Relaxed structures from a DFT study of interstitial Cu at the Ga core of the 30° Shockley partial in GaAs (F-43m)

They can include metastable forms and reference structures, such as a clean host or a free molecule. Learned potentials proposed many of the starting structures, and made any amorphous part.

The defect in the perfect supercell (As288CuGa288, net moment 1 μB), relaxed in r2SCAN:
577
Lattice="20.8284 -19.6372 0 20.8284 19.6372 0 0 0 16.0337" pbc="T T T"
As 20.83 -17.182 0.001
Ga 23.144 -16.365 0.001
As 16.201 -13.908 0.001
As 23.142 -13.911 0.001
Ga 18.515 -13.091 0.001
Ga 25.455 -13.094 0.002
As 11.573 -10.637 0.001
As 18.514 -10.637 0.001
As 25.453 -10.639 0.001
Ga 13.886 -9.819 0.001
Ga 20.827 -9.818 0.001
Ga 27.765 -9.822 0.007
As 13.886 -7.365 0
As 20.826 -7.364 0
As 27.753 -7.368 0.002
Ga 9.259 -6.547 0.002
Ga 16.199 -6.547 0.001
Ga 23.138 -6.544 0.001
As 9.259 -4.093 0.002
As 16.2 -4.093 0.001
As 23.141 -4.09 0
As 30.084 -4.071 0.001
As 37.033 -4.088 0.003
Ga 4.633 -3.273 0.002
Ga 11.573 -3.276 0.002
Ga 18.513 -3.273 0.001
Ga 25.453 -3.268 0.002
Ga 32.402 -3.263 0.007
As 4.631 -0.819 0.002
As 11.573 -0.822 0.002
As 18.515 -0.819 0.001
As 25.456 -0.815 0.001
As 32.401 -0.812 0.001
As 39.346 -0.816 0.002
Ga 0.004 0.001 0.002
Ga 6.945 -0.003 0.002
Ga 13.888 -0.009 0.006
Ga 20.828 0.001 0.001
Ga 27.769 0.005 0.001
Ga 34.717 0.005 0.002
As 13.891 2.445 0.008
As 6.944 2.452 0.002
As 20.829 2.455 0.001
As 27.771 2.458 0.001
As 34.716 2.458 0.001
Ga 9.258 3.267 0.003
Ga 16.203 3.269 0.003
Ga 23.143 3.274 0.002
Ga 30.085 3.276 0.001
Ga 37.031 3.276 0.001
As 9.257 5.723 0.004
As 16.204 5.724 0.004
As 23.144 5.728 0.002
As 30.087 5.729 0.001
Ga 11.571 6.536 0.008
Ga 18.518 6.544 0.004
Ga 25.458 6.548 0.001
Ga 32.401 6.547 0.001
As 11.58 8.994 0.012
As 18.519 8.999 0.004
As 25.459 9.002 0.001
Ga 13.891 9.816 0.012
Ga 20.834 9.819 0.003
Ga 27.773 9.819 0.002
As 13.895 12.269 0.012
As 20.841 12.273 0.008
As 27.774 12.273 0.002
Ga 16.209 13.097 0.008
Ga 23.153 13.093 0.006
As 23.147 15.547 0.003
Ga 18.521 16.368 0.003
Ga 30.048 -6.518 0.057
Ga 19.673 -16.364 2.006
As 19.672 -13.91 2.005
As 26.613 -13.911 2.006
Ga 15.043 -13.091 2.005
Ga 21.985 -13.092 2.005
As 15.043 -10.637 2.005
As 21.984 -10.637 2.005
As 28.927 -10.639 2.007
Ga 10.416 -9.818 2.006
Ga 17.357 -9.819 2.005
Ga 24.296 -9.818 2.006
As 10.416 -7.365 2.006
As 17.355 -7.365 2.004
As 24.292 -7.364 2.006
As 31.249 -7.367 2.014
Ga 12.73 -6.547 2.005
Ga 19.666 -6.546 2.004
Ga 26.602 -6.542 2.009
Ga 33.561 -6.539 2.012
As 5.789 -4.092 2.006
As 12.73 -4.093 2.006
As 19.67 -4.091 2.005
As 26.612 -4.088 2.005
As 33.559 -4.087 2.007
Ga 8.103 -3.274 2.006
Ga 15.044 -3.277 2.007
Ga 21.983 -3.271 2.005
Ga 28.922 -3.261 2.009
Ga 35.875 -3.268 2.007
As 1.16 -0.817 2.006
As 8.102 -0.82 2.006
As 15.046 -0.824 2.008
As 21.985 -0.817 2.005
As 28.926 -0.81 2.006
As 35.874 -0.815 2.005
Ga 3.474 0 2.006
Ga 10.416 -0.004 2.006
Ga 17.358 -0.002 2.006
Ga 24.297 0.003 2.005
Ga 31.242 0.005 2.006
Ga 38.188 0.002 2.006
As 3.473 2.454 2.005
As 10.416 2.451 2.007
As 17.36 2.453 2.007
As 24.3 2.457 2.005
As 31.243 2.458 2.005
As 38.187 2.456 2.005
Ga 5.787 3.271 2.006
Ga 12.73 3.267 2.009
Ga 19.673 3.272 2.007
Ga 26.613 3.278 2.004
Ga 33.558 3.276 2.005
As 12.732 5.722 2.008
As 19.675 5.726 2.007
As 26.615 5.731 2.005
As 33.558 5.729 2.005
Ga 8.098 6.542 2.008
Ga 15.045 6.542 2.008
Ga 21.988 6.546 2.007
Ga 28.929 6.547 2.005
As 15.049 8.997 2.011
As 21.989 9 2.007
As 28.93 9.001 2.005
Ga 10.411 9.814 2.012
Ga 17.363 9.82 2.008
Ga 24.304 9.819 2.006
As 17.364 12.274 2.008
As 24.307 12.273 2.009
Ga 19.679 13.094 2.009
Ga 26.62 13.092 2.008
As 19.676 15.547 2.007
Ga 21.991 16.366 2.006
As 20.83 -17.182 4.009
Ga 23.144 -16.365 4.01
As 16.2 -13.909 4.009
As 23.143 -13.91 4.009
Ga 18.514 -13.091 4.009
Ga 25.456 -13.093 4.01
As 11.573 -10.636 4.009
As 18.513 -10.638 4.009
As 25.455 -10.638 4.009
Ga 13.886 -9.819 4.01
Ga 20.826 -9.819 4.009
Ga 27.766 -9.817 4.01
As 13.887 -7.365 4.009
As 20.821 -7.365 4.008
As 27.767 -7.362 4.008
Ga 9.261 -6.546 4.011
Ga 16.2 -6.548 4.01
Ga 23.131 -6.544 4.008
Ga 30.078 -6.54 4.007
As 9.26 -4.092 4.01
As 16.202 -4.095 4.01
As 23.139 -4.09 4.008
As 30.084 -4.086 4.008
As 37.032 -4.089 4.009
Ga 4.632 -3.273 4.01
Ga 11.574 -3.275 4.01
Ga 18.514 -3.273 4.01
Ga 25.451 -3.268 4.008
Ga 32.397 -3.267 4.01
As 4.631 -0.819 4.01
As 11.574 -0.821 4.01
As 18.515 -0.819 4.01
As 25.455 -0.815 4.008
As 32.401 -0.814 4.009
As 39.346 -0.817 4.01
Ga 0.003 0.001 4.01
Ga 6.945 -0.002 4.01
Ga 13.888 -0.004 4.011
Ga 20.828 0 4.01
Ga 27.766 0.012 4.007
Ga 34.715 0.004 4.009
As 6.944 2.453 4.01
As 13.888 2.451 4.011
As 20.83 2.454 4.01
As 27.77 2.463 4.008
As 34.715 2.457 4.009
Ga 9.258 3.269 4.01
Ga 16.202 3.27 4.011
Ga 23.143 3.274 4.01
Ga 30.086 3.277 4.009
Ga 37.029 3.274 4.009
As 9.258 5.724 4.009
As 16.203 5.725 4.011
As 23.145 5.728 4.01
As 30.087 5.73 4.009
Ga 11.572 6.541 4.011
Ga 18.517 6.545 4.011
Ga 25.459 6.548 4.01
Ga 32.401 6.547 4.01
As 11.574 8.998 4.011
As 18.519 9 4.011
As 25.46 9.001 4.01
Ga 13.887 9.819 4.011
Ga 20.833 9.819 4.011
Ga 27.774 9.819 4.01
As 13.89 12.274 4.011
As 20.834 12.274 4.011
As 27.777 12.273 4.01
Ga 16.206 13.094 4.011
Ga 23.148 13.093 4.011
As 23.146 15.547 4.01
Ga 18.519 16.367 4.01
Ga 19.672 -16.364 6.013
As 19.671 -13.91 6.013
As 26.613 -13.912 6.013
Ga 15.044 -13.09 6.013
Ga 21.984 -13.092 6.013
As 15.043 -10.637 6.013
As 21.984 -10.638 6.013
As 28.927 -10.639 6.011
Ga 10.416 -9.819 6.014
Ga 17.357 -9.819 6.014
Ga 24.296 -9.819 6.012
As 10.417 -7.365 6.015
As 17.356 -7.366 6.014
As 24.288 -7.364 6.009
As 31.248 -7.366 5.999
Ga 12.73 -6.547 6.014
Ga 19.668 -6.545 6.013
Ga 26.596 -6.541 6.005
Ga 33.56 -6.539 6.011
As 5.789 -4.092 6.014
As 12.73 -4.093 6.014
As 19.671 -4.091 6.013
As 26.61 -4.087 6.011
As 33.56 -4.087 6.011
Ga 8.103 -3.274 6.014
Ga 15.044 -3.277 6.014
Ga 21.983 -3.271 6.013
Ga 28.919 -3.256 6.005
Ga 35.875 -3.268 6.011
As 1.16 -0.818 6.014
As 8.102 -0.82 6.014
As 15.046 -0.823 6.013
As 21.986 -0.817 6.013
As 28.926 -0.806 6.009
As 35.873 -0.815 6.013
Ga 3.474 0 6.014
Ga 10.416 -0.003 6.014
Ga 17.358 -0.002 6.014
Ga 24.298 0.003 6.013
Ga 31.242 0.006 6.012
Ga 38.188 0.002 6.013
As 3.472 2.454 6.013
As 10.416 2.452 6.014
As 17.359 2.453 6.015
As 24.301 2.457 6.014
As 31.243 2.458 6.013
As 38.186 2.456 6.013
Ga 5.786 3.271 6.014
Ga 12.73 3.267 6.015
Ga 19.673 3.272 6.014
Ga 26.613 3.277 6.014
Ga 33.557 3.276 6.013
As 12.731 5.723 6.014
As 19.674 5.727 6.014
As 26.616 5.73 6.014
As 33.558 5.729 6.013
Ga 8.098 6.542 6.012
Ga 15.045 6.542 6.014
Ga 21.988 6.546 6.015
Ga 28.93 6.548 6.014
As 15.048 8.998 6.011
As 21.989 9 6.015
As 28.931 9.001 6.014
Ga 10.41 9.816 6.01
Ga 17.362 9.819 6.014
Ga 24.304 9.82 6.014
As 17.363 12.274 6.014
As 24.306 12.274 6.013
Ga 19.678 13.094 6.015
Ga 26.62 13.091 6.014
As 19.675 15.547 6.014
Ga 21.99 16.365 6.014
Ga 30.038 -6.511 7.947
As 20.829 -17.182 8.017
Ga 23.143 -16.365 8.018
As 16.201 -13.908 8.017
As 23.142 -13.911 8.017
Ga 18.515 -13.091 8.018
Ga 25.454 -13.094 8.017
As 11.573 -10.637 8.018
As 18.514 -10.637 8.017
As 25.453 -10.638 8.016
Ga 13.887 -9.819 8.018
Ga 20.827 -9.818 8.017
Ga 27.765 -9.822 8.012
As 13.887 -7.365 8.018
As 20.826 -7.364 8.017
As 27.748 -7.367 8.009
Ga 9.26 -6.547 8.019
Ga 16.2 -6.547 8.018
Ga 23.137 -6.544 8.016
As 9.259 -4.093 8.018
As 16.201 -4.093 8.018
As 23.141 -4.09 8.017
As 30.082 -4.067 8.009
As 37.032 -4.088 8.015
Ga 4.633 -3.273 8.018
Ga 11.573 -3.276 8.018
Ga 18.514 -3.274 8.018
Ga 25.452 -3.268 8.015
Ga 32.402 -3.264 8.012
As 4.631 -0.819 8.018
As 11.573 -0.822 8.018
As 18.515 -0.819 8.018
As 25.456 -0.815 8.017
As 32.401 -0.813 8.016
As 39.345 -0.816 8.017
Ga 0.003 0.001 8.018
Ga 6.945 -0.003 8.018
Ga 13.888 -0.008 8.017
Ga 20.828 0 8.018
Ga 27.768 0.006 8.016
Ga 34.716 0.005 8.017
As 13.889 2.447 8.017
As 6.944 2.453 8.018
As 20.829 2.455 8.018
As 27.771 2.459 8.017
As 34.716 2.458 8.017
Ga 9.258 3.267 8.018
Ga 16.202 3.269 8.019
Ga 23.143 3.274 8.018
Ga 30.086 3.276 8.018
Ga 37.03 3.276 8.018
As 9.257 5.723 8.016
As 16.204 5.725 8.018
As 23.145 5.728 8.018
As 30.087 5.729 8.018
Ga 11.569 6.538 8.015
Ga 18.518 6.544 8.018
Ga 25.458 6.548 8.018
Ga 32.401 6.547 8.018
As 11.578 8.997 8.012
As 18.519 9 8.018
As 25.459 9.002 8.018
Ga 13.891 9.816 8.013
Ga 20.834 9.819 8.019
Ga 27.774 9.819 8.018
As 13.892 12.269 8.012
As 20.838 12.274 8.016
As 27.774 12.273 8.018
Ga 16.207 13.098 8.015
Ga 23.152 13.093 8.018
As 23.147 15.547 8.018
Ga 18.521 16.368 8.018
Ga 19.673 -16.363 10.022
As 19.672 -13.909 10.022
As 26.612 -13.912 10.021
Ga 15.044 -13.091 10.022
Ga 21.986 -13.092 10.021
As 15.044 -10.637 10.022
As 21.984 -10.637 10.021
As 28.916 -10.64 10.024
Ga 10.416 -9.819 10.023
Ga 17.357 -9.819 10.022
Ga 24.296 -9.818 10.02
As 10.416 -7.365 10.023
As 17.357 -7.365 10.022
As 24.295 -7.364 10.02
As 31.216 -7.343 9.979
Ga 12.73 -6.547 10.022
Ga 19.669 -6.546 10.021
Ga 26.603 -6.54 10.019
Ga 33.571 -6.524 10.002
As 5.788 -4.092 10.023
As 12.73 -4.093 10.022
As 19.671 -4.091 10.022
As 26.61 -4.087 10.02
As 33.557 -4.077 10.024
Ga 8.102 -3.275 10.023
Ga 15.044 -3.276 10.023
Ga 21.983 -3.271 10.021
Ga 28.92 -3.263 10.019
Ga 35.878 -3.265 10.017
As 1.16 -0.817 10.022
As 8.101 -0.821 10.023
As 15.045 -0.822 10.023
As 21.985 -0.817 10.021
As 28.928 -0.812 10.02
As 35.874 -0.813 10.021
Ga 3.474 0 10.022
Ga 10.415 -0.006 10.022
Ga 17.358 -0.002 10.022
Ga 24.298 0.003 10.021
Ga 31.242 0.006 10.02
Ga 38.19 0.004 10.022
As 10.415 2.45 10.023
As 3.472 2.454 10.022
As 17.359 2.453 10.023
As 24.3 2.456 10.022
As 31.244 2.458 10.021
As 38.187 2.457 10.021
Ga 5.785 3.269 10.022
Ga 12.731 3.257 10.021
Ga 19.673 3.272 10.023
Ga 26.614 3.276 10.021
Ga 33.558 3.275 10.021
As 12.738 5.711 10.009
As 19.675 5.726 10.022
As 26.615 5.73 10.022
As 33.558 5.729 10.022
Ga 8.097 6.538 10.017
Ga 15.05 6.539 10.024
Ga 21.988 6.546 10.023
Ga 28.93 6.547 10.022
As 15.049 8.997 10.015
As 21.989 9.001 10.023
As 28.93 9.001 10.022
Ga 10.4 9.8 10.002
Ga 17.367 9.817 10.024
Ga 24.303 9.82 10.023
As 17.376 12.272 10.009
As 24.304 12.274 10.023
Ga 19.689 13.096 10.02
Ga 26.618 13.091 10.023
As 19.677 15.549 10.023
Ga 21.992 16.367 10.022
As 20.832 -17.178 12.026
Ga 23.145 -16.363 12.027
As 16.201 -13.908 12.026
As 23.143 -13.909 12.026
Ga 18.515 -13.091 12.026
Ga 25.456 -13.094 12.027
As 11.573 -10.637 12.026
As 18.515 -10.637 12.026
As 25.45 -10.639 12.025
Ga 13.887 -9.819 12.026
Ga 20.828 -9.818 12.026
Ga 27.76 -9.821 12.028
Cu 32.416 -8.192 12.003
As 13.887 -7.365 12.026
As 20.826 -7.364 12.025
As 27.757 -7.368 12.024
Ga 9.259 -6.547 12.027
Ga 16.2 -6.547 12.027
Ga 23.138 -6.544 12.025
Ga 30.053 -6.521 12.024
As 9.259 -4.093 12.027
As 16.201 -4.093 12.027
As 23.141 -4.09 12.025
As 30.086 -4.074 12.024
As 37.04 -4.067 12.026
Ga 4.63 -3.275 12.027
Ga 11.573 -3.276 12.027
Ga 18.514 -3.273 12.026
Ga 25.452 -3.268 12.025
Ga 32.399 -3.258 12.028
As 4.628 -0.822 12.026
As 11.573 -0.821 12.027
As 18.515 -0.819 12.026
As 25.456 -0.815 12.025
As 32.401 -0.808 12.025
As 39.35 -0.808 12.026
Ga 0.007 0.006 12.027
Ga 6.941 -0.008 12.027
Ga 13.887 -0.006 12.027
Ga 20.828 0 12.026
Ga 27.769 0.005 12.025
Ga 34.718 0.005 12.026
As 6.937 2.445 12.026
As 13.887 2.449 12.029
As 20.83 2.455 12.027
As 27.771 2.458 12.025
As 34.716 2.458 12.026
Ga 9.25 3.255 12.028
Ga 16.201 3.267 12.028
Ga 23.143 3.274 12.027
Ga 30.086 3.275 12.026
Ga 37.031 3.275 12.026
As 9.24 5.71 12.025
As 16.205 5.724 12.027
As 23.145 5.728 12.027
As 30.087 5.729 12.026
Ga 11.571 6.448 12.03
Ga 18.519 6.543 12.027
Ga 25.459 6.547 12.027
Ga 32.401 6.547 12.026
As 11.571 8.941 12.029
As 18.52 8.998 12.027
As 25.459 9.001 12.027
Ga 13.912 9.801 12.029
Ga 20.835 9.82 12.028
Ga 27.773 9.819 12.027
As 13.942 12.295 12.029
As 20.834 12.274 12.028
As 27.774 12.273 12.027
Ga 16.293 13.126 12.03
Ga 23.148 13.092 12.028
As 23.145 15.545 12.027
Ga 18.53 16.379 12.028
Ga 19.674 -16.362 14.031
As 19.672 -13.909 14.03
As 26.612 -13.914 14.031
Ga 15.044 -13.091 14.03
Ga 21.986 -13.091 14.031
As 15.044 -10.637 14.03
As 21.985 -10.637 14.03
As 28.915 -10.643 14.029
Ga 10.416 -9.819 14.031
Ga 17.357 -9.819 14.03
Ga 24.296 -9.818 14.032
As 10.416 -7.365 14.031
As 17.357 -7.365 14.031
As 24.294 -7.363 14.03
Ga 12.729 -6.547 14.031
Ga 19.67 -6.545 14.03
Ga 26.603 -6.54 14.031
As 5.788 -4.092 14.031
As 12.73 -4.093 14.031
As 19.671 -4.091 14.03
As 26.61 -4.087 14.03
As 33.559 -4.074 14.029
Ga 8.102 -3.275 14.032
Ga 15.043 -3.275 14.031
Ga 21.984 -3.271 14.03
Ga 28.92 -3.263 14.03
Ga 35.88 -3.264 14.036
As 1.16 -0.817 14.031
As 8.101 -0.821 14.031
As 15.044 -0.821 14.032
As 21.986 -0.817 14.03
As 28.927 -0.811 14.03
As 35.875 -0.812 14.03
Ga 3.474 -0.001 14.032
Ga 10.415 -0.006 14.032
Ga 17.357 -0.002 14.031
Ga 24.298 0.003 14.03
Ga 31.242 0.005 14.032
Ga 38.191 0.005 14.032
As 10.415 2.449 14.032
As 3.472 2.453 14.031
As 17.359 2.453 14.032
As 24.3 2.456 14.031
As 31.243 2.458 14.031
As 38.188 2.458 14.031
Ga 5.785 3.268 14.032
Ga 12.733 3.255 14.04
Ga 19.673 3.272 14.031
Ga 26.614 3.276 14.03
Ga 33.558 3.275 14.031
As 12.74 5.71 14.046
As 19.674 5.727 14.032
As 26.615 5.729 14.031
As 33.558 5.729 14.03
Ga 8.096 6.537 14.036
Ga 15.051 6.539 14.032
Ga 21.988 6.546 14.032
Ga 28.929 6.547 14.031
As 15.049 8.997 14.043
As 21.989 9 14.032
As 28.93 9.001 14.031
Ga 17.367 9.815 14.032
Ga 24.303 9.82 14.031
As 17.378 12.27 14.046
As 24.304 12.274 14.032
Ga 19.691 13.095 14.04
Ga 26.618 13.091 14.032
As 19.677 15.549 14.032
Ga 21.992 16.366 14.032
As 31.227 -7.352 14.057
Ga 33.575 -6.522 14.056
Ga 10.399 9.795 14.056
